Relaxed structures: P42/mnm MgF2(101) on Pnma GeSe(100)

2 cells of MgF2(101) on 3 of GeSe(100), with [010] along [001]; the film is strained by +3.3% and −0.3% in the plane and −1.0% along its normal. The learned potential PET-MAD placed the film on the substrate, for up to three pairs of terminations. DFT then relaxed up to 6 Å on each side of the interface, with the rest of the substrate held and the rest of the film rigid, and the same atoms of each slab alone.

The interface (64 F, 30 Ge, 32 Mg and 30 Se atoms), relaxed in r2SCAN+rVV10:
156
Lattice="0 4.5711 0 -11.3563 0 0 0 0 60.48" pbc="T T F"
Ge -8.523 2.819 7.032
Ge -4.737 2.819 7.032
Ge -0.952 2.819 7.032
Se -10.413 4.536 7.244
Se -6.628 4.536 7.244
Se -2.842 4.536 7.244
Se -8.519 2.262 9.504
Se -4.734 2.262 9.504
Se -0.948 2.262 9.504
Ge -10.412 0.552 9.72
Ge -6.627 0.552 9.72
Ge -2.841 0.552 9.72
Ge -8.517 4.04 12.548
Ge -4.732 4.04 12.548
Ge -0.946 4.04 12.548
Se -10.41 2.337 12.816
Se -6.625 2.337 12.816
Se -2.839 2.337 12.816
Se -8.517 0.052 15.044
Se -4.732 0.052 15.044
Se -0.946 0.052 15.044
Ge -10.41 1.754 15.312
Ge -6.625 1.754 15.312
Ge -2.839 1.754 15.312
Ge -8.517 2.817 18
Ge -4.732 2.817 18
Ge -0.946 2.817 18
Se -10.41 4.519 18.268
Se -6.625 4.519 18.268
Se -2.839 4.519 18.268
Se -8.517 2.234 20.496
Se -4.732 2.234 20.496
Se -0.946 2.234 20.496
Ge -10.41 0.531 20.764
Ge -6.625 0.531 20.764
Ge -2.839 0.531 20.764
Ge -8.517 4.04 23.452
Ge -4.732 4.04 23.452
Ge -0.946 4.04 23.452
Se -10.41 2.337 23.72
Se -6.625 2.337 23.72
Se -2.839 2.337 23.72
Se -8.517 0.052 25.948
Se -4.732 0.052 25.948
Se -0.946 0.052 25.948
Ge -10.41 1.754 26.216
Ge -6.625 1.754 26.216
Ge -2.839 1.754 26.216
Ge -4.712 2.833 29.05
Ge -8.507 2.853 29.008
Ge -0.938 2.84 29.095
Se -10.41 4.569 29.216
Se -6.603 4.564 29.162
Se -2.822 4.561 29.213
Se -8.492 2.279 31.496
Ge -6.628 0.508 31.646
Se -4.732 2.25 31.551
Se -0.933 2.238 31.615
Ge -10.362 0.541 31.693
Ge -2.843 0.515 31.704
F -5.716 0.726 34.417
F -0.059 0.699 34.442
F -8.548 1.085 34.421
F -2.905 1.165 34.43
Mg -1.324 1.966 35.148
Mg -7.011 1.938 35.172
Mg -9.847 4.451 35.164
Mg -4.168 4.467 35.165
F -11.01 2.964 35.824
F -5.345 2.978 35.831
F -8.183 3.418 35.834
F -2.495 3.459 35.817
F -9.709 0.678 36.941
F -4.035 0.683 36.944
F -6.866 1.144 36.944
F -1.202 1.17 36.936
Mg -10.924 2.077 37.642
Mg -5.242 2.083 37.645
Mg -8.084 4.322 37.645
Mg -2.402 4.334 37.64
F -9.299 2.962 38.397
F -3.616 2.967 38.394
F -6.46 3.439 38.399
F -0.776 3.449 38.391
F -8.012 0.672 39.41
F -2.332 0.675 39.409
F -10.851 1.163 39.41
F -5.171 1.162 39.41
Mg -9.223 2.061 40.168
Mg -3.545 2.061 40.168
Mg -6.385 4.347 40.167
Mg -0.706 4.347 40.167
F -7.596 2.969 40.915
F -1.917 2.969 40.915
F -10.432 3.438 40.918
F -4.754 3.438 40.918
F -6.291 0.684 41.92
F -0.613 0.684 41.92
F -9.127 1.152 41.922
F -3.449 1.152 41.922
Mg -7.501 2.061 42.67
Mg -1.822 2.061 42.67
Mg -10.34 4.347 42.669
Mg -4.662 4.347 42.669
F -5.873 2.969 43.416
F -0.195 2.969 43.416
F -8.709 3.438 43.42
F -3.031 3.438 43.42
F -10.247 0.684 44.422
F -4.568 0.684 44.422
F -7.405 1.152 44.424
F -1.727 1.152 44.424
Mg -5.778 2.061 45.171
Mg -0.1 2.061 45.171
Mg -8.617 4.347 45.171
Mg -2.939 4.347 45.171
F -9.828 2.969 45.918
F -4.15 2.969 45.918
F -6.986 3.438 45.922
F -1.308 3.438 45.922
F -8.524 0.684 46.924
F -2.846 0.684 46.924
F -5.682 1.152 46.926
F -0.004 1.152 46.926
Mg -9.733 2.061 47.673
Mg -4.055 2.061 47.673
Mg -6.895 4.347 47.673
Mg -1.217 4.347 47.673
F -8.106 2.969 48.42
F -2.428 2.969 48.42
F -10.942 3.438 48.423
F -5.264 3.438 48.423
F -6.816 0.683 49.436
F -1.138 0.683 49.436
F -9.656 1.156 49.437
F -3.978 1.156 49.437
Mg -8.032 2.038 50.187
Mg -2.354 2.038 50.187
Mg -10.871 4.369 50.188
Mg -5.193 4.369 50.188
F -6.416 2.98 50.888
F -0.738 2.98 50.888
F -9.254 3.426 50.888
F -3.576 3.426 50.888
F -10.772 0.697 52.002
F -5.094 0.697 52.002
F -7.932 1.141 52.004
F -2.254 1.141 52.004
Mg -6.274 2.2 52.668
Mg -0.596 2.2 52.668
Mg -9.111 4.207 52.666
Mg -3.433 4.207 52.666
F -10.412 3.017 53.438
F -4.734 3.017 53.438
F -7.57 3.395 53.441
F -1.892 3.395 53.441

The strained slab of P42/mnm MgF2(101) alone (64 F and 32 Mg atoms), relaxed in r2SCAN+rVV10:
96
Lattice="0 4.5711 0 -11.3563 0 0 0 0 33.6" pbc="T T F"
F -5.715 0.722 7.282
F -0.036 0.722 7.282
F -8.555 1.107 7.283
F -2.876 1.107 7.283
Mg -7.011 1.916 8.045
Mg -1.332 1.916 8.045
Mg -9.85 4.482 8.044
Mg -4.171 4.482 8.044
F -11.022 2.975 8.711
F -5.344 2.975 8.711
F -8.185 3.422 8.712
F -2.507 3.422 8.712
F -9.701 0.688 9.825
F -4.023 0.688 9.825
F -6.863 1.139 9.825
F -1.185 1.139 9.825
Mg -10.921 2.081 10.523
Mg -5.243 2.081 10.523
Mg -8.082 4.317 10.523
Mg -2.404 4.317 10.523
F -9.3 2.964 11.281
F -3.622 2.964 11.281
F -6.461 3.433 11.281
F -0.783 3.433 11.281
F -8.012 0.67 12.291
F -2.334 0.67 12.291
F -10.851 1.157 12.292
F -5.173 1.157 12.292
Mg -9.226 2.056 13.048
Mg -3.548 2.056 13.048
Mg -6.388 4.341 13.047
Mg -0.709 4.341 13.047
F -7.599 2.964 13.795
F -1.92 2.964 13.795
F -10.435 3.433 13.798
F -4.757 3.433 13.798
F -6.294 0.678 14.8
F -0.616 0.678 14.8
F -9.131 1.147 14.802
F -3.453 1.147 14.802
Mg -7.504 2.056 15.55
Mg -1.825 2.056 15.55
Mg -10.343 4.341 15.549
Mg -4.665 4.341 15.549
F -5.876 2.964 16.296
F -0.198 2.964 16.296
F -8.712 3.433 16.3
F -3.034 3.433 16.3
F -10.25 0.678 17.302
F -4.572 0.678 17.302
F -7.408 1.147 17.304
F -1.73 1.147 17.304
Mg -5.781 2.056 18.051
Mg -0.103 2.056 18.051
Mg -8.62 4.341 18.051
Mg -2.942 4.341 18.051
F -9.831 2.964 18.798
F -4.153 2.964 18.798
F -6.99 3.433 18.802
F -1.311 3.433 18.802
F -8.527 0.678 19.804
F -2.849 0.678 19.804
F -5.685 1.147 19.806
F -0.007 1.147 19.806
Mg -9.736 2.056 20.553
Mg -4.058 2.056 20.553
Mg -6.898 4.341 20.553
Mg -1.22 4.341 20.553
F -8.109 2.964 21.3
F -2.431 2.964 21.3
F -10.945 3.433 21.303
F -5.267 3.433 21.303
F -6.819 0.677 22.316
F -1.141 0.677 22.316
F -9.659 1.15 22.317
F -3.981 1.15 22.317
Mg -8.035 2.033 23.067
Mg -2.357 2.033 23.067
Mg -10.874 4.364 23.068
Mg -5.196 4.364 23.068
F -6.419 2.975 23.768
F -0.741 2.975 23.768
F -9.257 3.42 23.768
F -3.579 3.42 23.768
F -10.775 0.692 24.883
F -5.097 0.692 24.883
F -7.936 1.136 24.884
F -2.257 1.136 24.884
Mg -6.277 2.194 25.548
Mg -0.599 2.194 25.548
Mg -9.114 4.202 25.546
Mg -3.436 4.202 25.546
F -10.415 3.011 26.318
F -4.737 3.011 26.318
F -7.573 3.389 26.321
F -1.895 3.389 26.321
